Relaxed crystal structures

UBi (Pm-3m), relaxed in PBE:
{"group": "Pm-3m", "cell": {"a": 3.833}, "sites": [["U", "1a", 0, 0, 0], ["Bi", "1b", 0.5, 0.5, 0.5]]}

U3Bi2N2 (I4/mmm), relaxed in PBE:
{"group": "I4/mmm", "cell": {"a": 3.882, "c": 20.289}, "sites": [["U", "2a", 0, 0, 0], ["U", "4e", 0, 0, 0.1938], ["Bi", "4e", 0, 0, 0.4058], ["N", "4d", 0, 0.5, 0.25]]}

U3N2Te2 (I4/mmm), relaxed in PBE:
{"group": "I4/mmm", "cell": {"a": 3.852, "c": 20.147}, "sites": [["U", "2a", 0, 0, 0], ["U", "4e", 0, 0, 0.1927], ["Te", "4e", 0, 0, 0.4086], ["N", "4d", 0, 0.5, 0.25]]}

U3N2Po2 (I4/mmm), relaxed in PBE:
{"group": "I4/mmm", "cell": {"a": 3.911, "c": 20.763}, "sites": [["U", "2a", 0, 0, 0], ["U", "4e", 0, 0, 0.1959], ["Po", "4e", 0, 0, 0.4072], ["N", "4d", 0, 0.5, 0.25]]}

U7N6Te4 (I4/mmm), relaxed in PBE:
{"group": "I4/mmm", "cell": {"a": 3.871, "c": 45.483}, "sites": [["U", "2a", 0, 0, 0], ["U", "4e", 0, 0, 0.0853], ["U", "4e", 0, 0, 0.3642], ["U", "4e", 0, 0, 0.2753], ["Te", "4e", 0, 0, 0.4596], ["Te", "4e", 0, 0, 0.1802], ["N", "8g", 0, 0.5, 0.1104], ["N", "4d", 0, 0.5, 0.25]]}
